Relaxed structures from a DFT study of the etch step (*Si)2(*SiCl)SiCl + CF2(g) → (*Si)2SiCl-CF2-*SiCl (CF2 inserting into the Si-Si dimer bond) on Si(100)-(2×1), with one Cl on each dimer atom

They can include metastable forms, forms that only their symmetry keeps from distorting, and reference structures, such as a clean host or a free molecule. Many lattices were held, and may come from another functional. Learned potentials proposed many of the starting structures, and made any amorphous part.

A slab (1 C, 8 Cl, 2 F, 16 H and 56 Si atoms), relaxed in r2SCAN+rVV10 with the first 32 atoms held:
83
Lattice="10.8715 0 0 0 10.8715 0 0 0 22.5" pbc="T T F"
H 0.805 0.805 6.004
H 6.24 0.804 6
H 1.913 1.913 6.004
H 7.35 1.914 6
H 3.523 3.523 6.004
H 8.958 3.522 6
H 4.63 4.63 6.004
H 10.068 4.632 6
H 0.804 6.24 6
H 6.241 6.241 6.004
H 1.914 7.35 6
H 7.348 7.348 6.004
H 3.522 8.958 6
H 8.959 8.959 6.004
H 4.632 10.068 6
H 10.066 10.066 6.004
Si 0 0 6.927
Si 5.436 0 6.927
Si 2.718 2.718 6.927
Si 8.154 2.718 6.927
Si 0 5.436 6.927
Si 5.436 5.436 6.927
Si 2.718 8.154 6.927
Si 8.154 8.154 6.927
Si 4.077 1.359 8.286
Si 9.513 1.359 8.286
Si 1.359 4.077 8.286
Si 6.795 4.077 8.286
Si 4.077 6.795 8.286
Si 9.513 6.795 8.286
Si 1.359 9.513 8.286
Si 6.795 9.513 8.286
Si 8.136 0.018 9.644
Si 5.461 2.692 9.641
Si 10.858 2.734 9.639
Si 8.167 5.419 9.639
Si 2.693 5.46 9.641
Si 0.019 8.135 9.644
Si 5.42 8.167 9.639
Si 2.735 10.858 9.639
Si 1.361 1.36 10.938
Si 4.077 4.076 10.91
Si 6.795 6.794 10.938
Si 9.514 9.513 10.933
Si 9.513 4.077 11.047
Si 4.077 9.513 11.048
Si 6.799 1.356 11.076
Si 1.357 6.798 11.076
Si 2.731 2.731 12.248
Si 5.423 5.423 12.247
Si 8.157 8.155 12.262
Si 0.001 10.87 12.263
Si 8.177 2.719 12.451
Si 10.849 5.434 12.45
Si 2.72 8.177 12.451
Si 5.435 10.848 12.451
Si 9.577 1.3 13.739
Si 4.004 1.388 13.691
Si 1.388 4.003 13.69
Si 6.767 4.15 13.69
Si 4.152 6.766 13.691
Si 9.452 6.853 13.74
Si 6.856 9.45 13.74
Si 1.302 9.575 13.742
Si 10.362 8.665 14.94
Si 8.666 10.362 14.939
Si 2.218 0.503 14.953
Si 0.503 2.216 14.952
Si 5.259 2.895 14.959
Si 2.895 5.26 14.958
Si 7.653 5.937 14.951
Si 5.939 7.651 14.952
C 4.078 4.08 15.901
Cl 6.221 1.927 16.473
Cl 1.93 6.226 16.472
F 3.298 3.299 16.747
F 4.866 4.868 16.735
Cl 10.863 2.733 16.871
Cl 8.169 5.423 16.87
Cl 5.432 8.168 16.872
Cl 2.737 10.865 16.872
Cl 10.654 8.37 16.952
Cl 8.377 10.663 16.951

A slab (1 C, 8 Cl, 2 F, 16 H and 56 Si atoms), relaxed in r2SCAN+rVV10 with the first 32 atoms held:
83
Lattice="10.8715 0 0 0 10.8715 0 0 0 27.5" pbc="T T F"
H 0.805 0.805 6.004
H 6.24 0.804 6
H 1.913 1.913 6.004
H 7.35 1.914 6
H 3.523 3.523 6.004
H 8.958 3.522 6
H 4.63 4.63 6.004
H 10.068 4.632 6
H 0.804 6.24 6
H 6.241 6.241 6.004
H 1.914 7.35 6
H 7.348 7.348 6.004
H 3.522 8.958 6
H 8.959 8.959 6.004
H 4.632 10.068 6
H 10.066 10.066 6.004
Si 0 0 6.927
Si 5.436 0 6.927
Si 2.718 2.718 6.927
Si 8.154 2.718 6.927
Si 0 5.436 6.927
Si 5.436 5.436 6.927
Si 2.718 8.154 6.927
Si 8.154 8.154 6.927
Si 4.077 1.359 8.286
Si 9.513 1.359 8.286
Si 1.359 4.077 8.286
Si 6.795 4.077 8.286
Si 4.077 6.795 8.286
Si 9.513 6.795 8.286
Si 1.359 9.513 8.286
Si 6.795 9.513 8.286
Si 8.132 0.022 9.641
Si 5.458 2.696 9.641
Si 10.85 2.74 9.641
Si 8.176 5.414 9.641
Si 2.696 5.457 9.641
Si 0.022 8.131 9.641
Si 5.414 8.176 9.641
Si 2.74 10.849 9.641
Si 1.36 1.359 10.918
Si 4.077 4.076 10.918
Si 6.796 6.795 10.917
Si 9.513 9.512 10.917
Si 6.795 1.358 11.074
Si 9.513 4.076 11.074
Si 1.359 6.794 11.074
Si 4.077 9.512 11.074
Si 0.001 -0.001 12.237
Si 2.718 2.719 12.239
Si 5.437 5.436 12.236
Si 8.154 8.154 12.238
Si 5.436 -0.001 12.471
Si 8.155 2.716 12.469
Si 0.001 5.435 12.471
Si 2.719 8.153 12.469
Si 9.581 1.292 13.716
Si 4.01 1.423 13.719
Si 1.425 4.009 13.722
Si 6.73 4.142 13.715
Si 4.144 6.727 13.716
Si 9.448 6.86 13.718
Si 6.861 9.446 13.719
Si 1.295 9.579 13.717
Si 2.214 0.503 14.932
Si 0.502 2.213 14.934
Si 4.931 3.223 14.925
Si 3.221 4.934 14.931
Si 7.65 5.938 14.927
Si 5.94 7.648 14.928
Si 10.37 8.657 14.927
Si 8.66 10.368 14.929
Cl 5.444 2.723 16.86
Cl 10.869 2.707 16.862
Cl 2.733 5.438 16.864
Cl 8.146 5.441 16.861
Cl 5.445 8.137 16.864
Cl 10.867 8.165 16.862
Cl 2.72 10.869 16.861
Cl 8.172 10.861 16.865
C 3.038 2.761 19.254
F 3.642 1.704 19.734
F 3.679 3.768 19.79

A slab (1 C, 8 Cl, 2 F, 16 H and 56 Si atoms), relaxed in r2SCAN+rVV10 with the first 32 atoms held:
83
Lattice="10.8715 0 0 0 10.8715 0 0 0 27.5" pbc="T T F"
H 0.805 0.805 6.004
H 6.24 0.804 6
H 1.913 1.913 6.004
H 7.35 1.914 6
H 3.523 3.523 6.004
H 8.958 3.522 6
H 4.63 4.63 6.004
H 10.068 4.632 6
H 0.804 6.24 6
H 6.241 6.241 6.004
H 1.914 7.35 6
H 7.348 7.348 6.004
H 3.522 8.958 6
H 8.959 8.959 6.004
H 4.632 10.068 6
H 10.066 10.066 6.004
Si 0 0 6.927
Si 5.436 0 6.927
Si 2.718 2.718 6.927
Si 8.154 2.718 6.927
Si 0 5.436 6.927
Si 5.436 5.436 6.927
Si 2.718 8.154 6.927
Si 8.154 8.154 6.927
Si 4.077 1.359 8.286
Si 9.513 1.359 8.286
Si 1.359 4.077 8.286
Si 6.795 4.077 8.286
Si 4.077 6.795 8.286
Si 9.513 6.795 8.286
Si 1.359 9.513 8.286
Si 6.795 9.513 8.286
Si 8.132 0.022 9.641
Si 5.458 2.696 9.641
Si 10.849 2.74 9.64
Si 8.176 5.414 9.641
Si 2.696 5.457 9.641
Si 0.022 8.131 9.64
Si 5.414 8.175 9.641
Si 2.741 10.849 9.64
Si 1.359 1.358 10.915
Si 4.077 4.077 10.918
Si 6.795 6.794 10.918
Si 9.512 9.512 10.916
Si 6.795 1.359 11.074
Si 9.512 4.077 11.074
Si 1.359 6.794 11.074
Si 4.077 9.512 11.074
Si 0 -0.001 12.235
Si 2.717 2.717 12.235
Si 5.436 5.435 12.24
Si 8.154 8.154 12.237
Si 5.436 -0.001 12.47
Si 8.152 2.718 12.471
Si -0.001 5.436 12.47
Si 2.719 8.152 12.47
Si 9.579 1.293 13.715
Si 4.009 1.425 13.715
Si 1.425 4.01 13.715
Si 6.728 4.143 13.722
Si 4.144 6.728 13.72
Si 9.445 6.86 13.718
Si 6.861 9.445 13.718
Si 1.293 9.578 13.716
Si 2.213 0.503 14.927
Si 0.503 2.213 14.926
Si 4.93 3.219 14.93
Si 3.218 4.932 14.929
Si 7.651 5.94 14.935
Si 5.939 7.651 14.934
Si 10.368 8.658 14.927
Si 8.658 10.369 14.927
Cl 2.705 0.009 16.863
Cl 0.007 2.703 16.862
Cl 5.426 2.695 16.857
Cl 2.694 5.434 16.853
Cl 8.17 5.439 16.859
Cl 5.434 8.167 16.859
Cl 10.864 8.17 16.864
Cl 8.169 10.869 16.862
C 5.368 5.335 19.23
F 4.488 4.538 19.778
F 5.969 5.902 20.245

A slab (1 C, 8 Cl, 2 F, 16 H and 56 Si atoms), relaxed in r2SCAN+rVV10 with the first 32 atoms held:
83
Lattice="10.8715 0 0 0 10.8715 0 0 0 27.5" pbc="T T F"
H 0.805 0.805 6.004
H 6.24 0.804 6
H 1.913 1.913 6.004
H 7.35 1.914 6
H 3.523 3.523 6.004
H 8.958 3.522 6
H 4.63 4.63 6.004
H 10.068 4.632 6
H 0.804 6.24 6
H 6.241 6.241 6.004
H 1.914 7.35 6
H 7.348 7.348 6.004
H 3.522 8.958 6
H 8.959 8.959 6.004
H 4.632 10.068 6
H 10.066 10.066 6.004
Si 0 0 6.927
Si 5.436 0 6.927
Si 2.718 2.718 6.927
Si 8.154 2.718 6.927
Si 0 5.436 6.927
Si 5.436 5.436 6.927
Si 2.718 8.154 6.927
Si 8.154 8.154 6.927
Si 4.077 1.359 8.286
Si 9.513 1.359 8.286
Si 1.359 4.077 8.286
Si 6.795 4.077 8.286
Si 4.077 6.795 8.286
Si 9.513 6.795 8.286
Si 1.359 9.513 8.286
Si 6.795 9.513 8.286
Si 8.132 0.022 9.64
Si 5.458 2.696 9.641
Si 10.85 2.74 9.641
Si 8.176 5.413 9.641
Si 2.697 5.457 9.641
Si 0.023 8.131 9.641
Si 5.414 8.175 9.641
Si 2.741 10.849 9.641
Si 1.36 1.359 10.918
Si 4.077 4.077 10.919
Si 6.795 6.794 10.918
Si 9.513 9.512 10.917
Si 6.795 1.358 11.075
Si 9.513 4.076 11.075
Si 1.361 6.794 11.074
Si 4.078 9.511 11.075
Si 0 0 12.236
Si 2.719 2.718 12.239
Si 5.436 5.436 12.239
Si 8.154 8.154 12.238
Si 8.154 2.717 12.47
Si 0.002 5.434 12.471
Si 2.721 8.151 12.471
Si 5.437 10.87 12.471
Si 9.58 1.292 13.718
Si 4.013 1.425 13.718
Si 1.428 4.01 13.721
Si 6.728 4.14 13.718
Si 4.144 6.726 13.724
Si 9.449 6.86 13.716
Si 6.862 9.445 13.721
Si 1.295 9.577 13.714
Si 2.216 0.5 14.926
Si 0.506 2.211 14.929
Si 4.933 3.22 14.934
Si 3.221 4.931 14.939
Si 7.651 5.938 14.924
Si 5.941 7.649 14.935
Si 10.371 8.657 14.927
Si 8.66 10.367 14.93
Cl 2.712 0.001 16.859
Cl 0.014 2.697 16.866
Cl 5.437 2.71 16.862
Cl 2.721 5.426 16.868
Cl 8.176 5.435 16.855
Cl 5.454 8.147 16.87
Cl 0.001 8.164 16.86
Cl 8.172 10.858 16.867
C 5.872 5.423 19.322
F 6.579 4.397 19.722
F 6.511 6.459 19.801

A slab (1 C, 8 Cl, 2 F, 16 H and 56 Si atoms), relaxed in r2SCAN+rVV10 with the first 32 atoms held:
83
Lattice="10.8715 0 0 0 10.8715 0 0 0 27.5" pbc="T T F"
H 0.805 0.805 6.004
H 6.24 0.804 6
H 1.913 1.913 6.004
H 7.35 1.914 6
H 3.523 3.523 6.004
H 8.958 3.522 6
H 4.63 4.63 6.004
H 10.068 4.632 6
H 0.804 6.24 6
H 6.241 6.241 6.004
H 1.914 7.35 6
H 7.348 7.348 6.004
H 3.522 8.958 6
H 8.959 8.959 6.004
H 4.632 10.068 6
H 10.066 10.066 6.004
Si 0 0 6.927
Si 5.436 0 6.927
Si 2.718 2.718 6.927
Si 8.154 2.718 6.927
Si 0 5.436 6.927
Si 5.436 5.436 6.927
Si 2.718 8.154 6.927
Si 8.154 8.154 6.927
Si 4.077 1.359 8.286
Si 9.513 1.359 8.286
Si 1.359 4.077 8.286
Si 6.795 4.077 8.286
Si 4.077 6.795 8.286
Si 9.513 6.795 8.286
Si 1.359 9.513 8.286
Si 6.795 9.513 8.286
Si 8.135 0.019 9.644
Si 5.461 2.693 9.64
Si 10.858 2.735 9.639
Si 8.168 5.419 9.639
Si 2.693 5.461 9.64
Si 0.018 8.135 9.644
Si 5.419 8.168 9.639
Si 2.735 10.857 9.639
Si 1.36 1.359 10.938
Si 4.078 4.078 10.909
Si 6.796 6.795 10.937
Si 9.512 9.512 10.933
Si 9.512 4.076 11.049
Si 4.077 9.513 11.049
Si 6.798 1.357 11.076
Si 1.356 6.799 11.075
Si 2.731 2.731 12.244
Si 5.425 5.424 12.245
Si 8.156 8.155 12.263
Si 10.87 10.869 12.263
Si 8.176 2.719 12.452
Si 10.85 5.435 12.451
Si 2.719 8.176 12.453
Si 5.435 10.85 12.452
Si 9.575 1.299 13.741
Si 4.003 1.39 13.689
Si 1.39 4.003 13.689
Si 6.766 4.152 13.69
Si 4.153 6.766 13.691
Si 9.452 6.854 13.742
Si 6.855 9.451 13.742
Si 1.3 9.575 13.742
Si 10.36 8.666 14.943
Si 8.664 10.362 14.945
Si 2.218 0.503 14.951
Si 0.503 2.217 14.95
Si 5.257 2.898 14.959
Si 2.898 5.257 14.958
Si 7.653 5.938 14.952
Si 5.939 7.653 14.953
C 4.077 4.079 15.909
Cl 6.228 1.926 16.465
Cl 1.924 6.23 16.462
F 3.294 3.294 16.747
F 4.863 4.862 16.747
Cl 10.862 2.737 16.868
Cl 8.168 5.425 16.871
Cl 5.427 8.169 16.873
Cl 2.74 10.864 16.869
Cl 10.656 8.373 16.956
Cl 8.37 10.656 16.957
